Relaxed structures from a DFT study of monolayer MoS2 on a polar monolayer of α-In2Se3-type Ga2S3; 2×2 on √3×√3 cells, rotated by 30°, the polar layer strained to fit

They can include metastable forms, forms that only their symmetry keeps from distorting, and reference structures, such as a clean host or a free molecule. Many lattices were held, and may come from another functional.

A free-standing sheet (2 Ga and 3 S atoms), relaxed in r2SCAN+rVV10:
5
Lattice="3.1712 -1.8309 0 3.1712 1.8309 0 0 0 20" pbc="T T F"
S 0 0 7.082
Ga 2.114 0 8.092
S 2.114 0 10.284
Ga 4.228 0 11.816
S 0 0 12.92

A free-standing sheet (2 Ga and 3 S atoms), relaxed in rev-vdW-DF2:
5
Lattice="3.1632 -1.8263 0 3.1632 1.8263 0 0 0 20" pbc="T T F"
S 0 0 7.038
Ga 2.109 0 8.081
S 2.109 0 10.293
Ga 4.218 0 11.83
S 0 0 12.963

A free-standing sheet (6 Ga, 4 Mo and 17 S atoms), loosely relaxed in rev-vdW-DF2:
27
Lattice="5.4788 -3.1632 0 5.4788 3.1632 0 0 0 27" pbc="T T F"
S 7.303 -2.108 7.302
S 5.48 1.056 7.302
S 9.132 1.052 7.302
Ga 0 0 8.347
Ga 3.653 0 8.342
Ga 7.305 0 8.346
S 0 0 10.562
S 3.653 0 10.553
S 7.305 0 10.561
Ga 1.826 -1.054 12.094
Ga 5.479 -1.055 12.094
Ga 3.653 2.109 12.094
S 3.652 -2.104 13.231
S 1.831 1.052 13.231
S 5.475 1.051 13.231
S 6.384 -1.576 16.548
S 3.653 0 16.538
S 9.131 -0.01 16.548
S 6.401 1.586 16.548
Mo 2.744 -1.583 18.117
Mo 0 0 18.119
Mo 5.478 0.005 18.117
Mo 2.736 1.578 18.117
S 6.389 -1.579 19.688
S 3.653 0 19.687
S 9.131 -0.004 19.688
S 6.396 1.583 19.688

A free-standing sheet (6 Ga, 4 Mo and 17 S atoms), loosely relaxed in rev-vdW-DF2:
27
Lattice="5.4788 -3.1632 0 5.4788 3.1632 0 0 0 27" pbc="T T F"
S 0 0 7.281
S 3.653 0 7.287
S 7.305 0 7.281
Ga 5.481 -1.056 8.326
Ga 9.131 -1.052 8.326
Ga 7.303 2.108 8.326
S 5.48 -1.055 10.539
S 9.131 -1.053 10.539
S 7.304 2.108 10.539
Ga 7.3 -2.106 12.075
Ga 9.132 1.048 12.075
Ga 5.484 1.058 12.075
S 0 0 13.221
S 3.653 0 13.192
S 7.305 0 13.22
S 6.391 -1.582 16.546
S 9.132 0 16.546
S 6.392 1.582 16.546
S 3.653 0 16.562
Mo 8.217 -1.58 18.122
Mo 0 0 18.119
Mo 5.48 0 18.122
Mo 8.218 1.58 18.122
S 6.391 -1.582 19.692
S 3.653 0 19.693
S 9.132 0 19.692
S 6.392 1.582 19.692

A free-standing sheet (6 Ga, 4 Mo and 17 S atoms), relaxed in r2SCAN+rVV10:
27
Lattice="5.4927 -3.1712 0 5.4927 3.1712 0 0 0 27" pbc="T T F"
S 1.831 -1.057 7.326
S 5.492 -1.057 7.326
S 3.662 2.114 7.326
Ga 7.323 -2.114 8.335
Ga 5.493 1.057 8.335
Ga 9.154 1.056 8.335
S 7.321 -2.113 10.529
S 5.495 1.058 10.529
S 9.154 1.055 10.529
Ga 3.662 0 12.049
Ga 0 0 12.065
Ga 7.324 0 12.064
S 1.838 -1.053 13.164
S 5.486 -1.053 13.164
S 3.661 2.106 13.164
S 6.416 -1.59 16.559
S 3.662 0 16.551
S 9.154 0.009 16.559
S 6.401 1.581 16.559
Mo 2.743 -1.583 18.114
Mo 0 0 18.116
Mo 5.492 -0.004 18.114
Mo 2.75 1.587 18.114
S 6.411 -1.587 19.674
S 3.662 0 19.672
S 9.154 0.004 19.674
S 6.405 1.583 19.674

A free-standing sheet (6 Ga, 4 Mo and 17 S atoms), loosely relaxed in rev-vdW-DF2:
27
Lattice="5.4788 -3.1632 0 5.4788 3.1632 0 0 0 27" pbc="T T F"
S 1.827 -1.054 7.279
S 5.478 -1.054 7.279
S 3.652 2.108 7.279
Ga 0 0 8.412
Ga 3.653 0 8.414
Ga 7.305 0 8.412
S 7.304 -2.108 9.95
S 5.48 1.055 9.95
S 9.131 1.053 9.95
Ga 7.304 -2.108 12.162
Ga 5.48 1.055 12.162
Ga 9.131 1.053 12.162
S 1.83 -1.053 13.206
S 5.475 -1.052 13.206
S 3.652 2.105 13.206
S 6.4 -1.586 16.577
S 3.653 0 16.568
S 9.131 0.009 16.577
S 6.384 1.577 16.577
Mo 2.736 -1.579 18.146
Mo 0 0 18.148
Mo 5.478 -0.004 18.146
Mo 2.743 1.583 18.146
S 6.395 -1.583 19.717
S 3.653 0 19.717
S 9.131 0.003 19.717
S 6.389 1.579 19.717

A free-standing sheet (6 Ga, 4 Mo and 17 S atoms), loosely relaxed in rev-vdW-DF2:
27
Lattice="5.4788 -3.1632 0 5.4788 3.1632 0 0 0 27" pbc="T T F"
S 0 0 7.267
S 3.653 0 7.273
S 7.305 0 7.267
Ga 7.304 -2.108 8.402
Ga 5.48 1.055 8.402
Ga 9.131 1.053 8.402
S 5.482 -1.057 9.939
S 9.131 -1.05 9.939
S 7.301 2.107 9.939
Ga 5.485 -1.059 12.151
Ga 9.132 -1.047 12.151
Ga 7.298 2.105 12.151
S 0 0 13.208
S 3.653 0 13.172
S 7.305 0 13.206
S 6.392 -1.582 16.564
S 3.653 0 16.579
S 9.132 0 16.564
S 6.392 1.582 16.564
Mo 8.218 -1.58 18.14
Mo 0 0 18.137
Mo 5.48 0 18.14
Mo 8.218 1.58 18.14
S 6.391 -1.582 19.71
S 3.653 0 19.712
S 9.132 0 19.71
S 6.391 1.582 19.71

A free-standing sheet (6 Ga, 4 Mo and 17 S atoms), relaxed in r2SCAN+rVV10:
27
Lattice="5.4927 -3.1712 0 5.4927 3.1712 0 0 0 27" pbc="T T F"
S 7.322 -2.113 7.315
S 5.494 1.058 7.315
S 9.155 1.056 7.315
Ga 1.831 -1.057 8.42
Ga 5.492 -1.057 8.42
Ga 3.662 2.114 8.42
S 3.662 0 9.942
S 0 0 9.955
S 7.324 0 9.954
Ga 0 0 12.149
Ga 3.662 0 12.133
Ga 7.324 0 12.147
S 3.661 -2.106 13.151
S 1.839 1.053 13.151
S 5.486 1.052 13.151
S 6.401 -1.581 16.573
S 3.662 0 16.565
S 9.154 -0.008 16.573
S 6.415 1.59 16.573
Mo 2.75 -1.587 18.129
Mo 0 0 18.13
Mo 5.492 0.004 18.129
Mo 2.743 1.583 18.129
S 6.405 -1.584 19.688
S 3.662 0 19.687
S 9.154 -0.003 19.688
S 6.411 1.587 19.688

A free-standing sheet (6 Ga, 4 Mo and 17 S atoms), relaxed in rev-vdW-DF2:
27
Lattice="5.4788 -3.1632 0 5.4788 3.1632 0 0 0 27" pbc="T T F"
S 1.827 -1.054 7.304
S 5.478 -1.054 7.304
S 3.652 2.108 7.304
Ga 7.304 -2.108 8.347
Ga 5.48 1.055 8.347
Ga 9.131 1.053 8.347
S 7.302 -2.107 10.559
S 5.482 1.056 10.559
S 9.131 1.051 10.559
Ga 0 0 12.104
Ga 3.653 0 12.079
Ga 7.305 0 12.102
S 1.835 -1.05 13.231
S 5.47 -1.049 13.231
S 3.652 2.099 13.231
S 6.399 -1.585 16.546
S 3.653 0 16.539
S 9.131 0.009 16.546
S 6.385 1.577 16.546
Mo 2.736 -1.579 18.116
Mo 0 0 18.117
Mo 5.478 -0.004 18.116
Mo 2.743 1.583 18.116
S 6.395 -1.583 19.687
S 3.653 0 19.686
S 9.131 0.004 19.687
S 6.389 1.579 19.687

A free-standing sheet (6 Ga, 4 Mo and 17 S atoms), relaxed in rev-vdW-DF2:
27
Lattice="5.4788 -3.1632 0 5.4788 3.1632 0 0 0 27" pbc="T T F"
S 7.304 -2.108 7.283
S 5.48 1.055 7.283
S 9.131 1.053 7.283
Ga 1.826 -1.054 8.417
Ga 5.479 -1.054 8.417
Ga 3.653 2.109 8.417
S 3.653 0 9.945
S 0 0 9.959
S 7.305 0 9.957
Ga 0 0 12.172
Ga 3.653 0 12.155
Ga 7.305 0 12.17
S 3.652 -2.099 13.21
S 5.471 1.049 13.21
S 1.835 1.05 13.21
S 6.384 -1.577 16.572
S 3.653 0 16.564
S 9.131 -0.009 16.572
S 6.4 1.586 16.572
Mo 2.743 -1.583 18.141
Mo 0 0 18.142
Mo 5.478 0.004 18.141
Mo 2.736 1.579 18.141
S 6.389 -1.579 19.713
S 3.653 0 19.712
S 9.131 -0.004 19.713
S 6.395 1.583 19.713

A free-standing sheet (2 Ga and 3 S atoms), relaxed in optB86b-vdW:
5
Lattice="3.1611 -1.825 0 3.1611 1.825 0 0 0 20" pbc="T T F"
S 0 0 7.04
Ga 2.107 0 8.083
S 2.107 0 10.293
Ga 4.215 0 11.828
S 0 0 12.961

A free-standing sheet (6 Ga, 4 Mo and 17 S atoms), relaxed in optB86b-vdW:
27
Lattice="5.4751 -3.1611 0 5.4751 3.1611 0 0 0 27" pbc="T T F"
S 1.826 -1.053 7.301
S 5.475 -1.053 7.301
S 3.65 2.107 7.301
Ga 7.299 -2.107 8.344
Ga 5.476 1.054 8.344
Ga 9.125 1.053 8.344
S 7.297 -2.106 10.555
S 5.478 1.055 10.555
S 9.125 1.05 10.555
Ga 0 0 12.098
Ga 3.65 0 12.073
Ga 7.3 0 12.096
S 1.834 -1.049 13.224
S 5.467 -1.048 13.224
S 3.65 2.098 13.224
S 6.395 -1.584 16.548
S 3.65 0 16.541
S 9.125 0.008 16.548
S 6.381 1.576 16.548
Mo 2.734 -1.578 18.118
Mo 0 0 18.119
Mo 5.474 -0.004 18.118
Mo 2.741 1.582 18.118
S 6.391 -1.582 19.69
S 3.65 0 19.689
S 9.125 0.004 19.69
S 6.385 1.578 19.69

A free-standing sheet (6 Ga, 4 Mo and 17 S atoms), relaxed in optB86b-vdW:
27
Lattice="5.4751 -3.1611 0 5.4751 3.1611 0 0 0 27" pbc="T T F"
S 7.299 -2.107 7.283
S 5.476 1.054 7.283
S 9.125 1.052 7.283
Ga 1.825 -1.054 8.416
Ga 5.475 -1.054 8.416
Ga 3.65 2.107 8.416
S 3.65 0 9.942
S 0 0 9.956
S 7.3 0 9.954
Ga 0 0 12.167
Ga 3.65 0 12.151
Ga 7.3 0 12.166
S 3.649 -2.098 13.205
S 1.833 1.05 13.205
S 5.467 1.048 13.205
S 6.38 -1.576 16.571
S 3.65 0 16.563
S 9.125 -0.009 16.571
S 6.395 1.585 16.571
Mo 2.742 -1.582 18.141
Mo 0 0 18.143
Mo 5.474 0.004 18.141
Mo 2.734 1.578 18.141
S 6.385 -1.578 19.713
S 3.65 0 19.712
S 9.125 -0.004 19.713
S 6.391 1.582 19.713
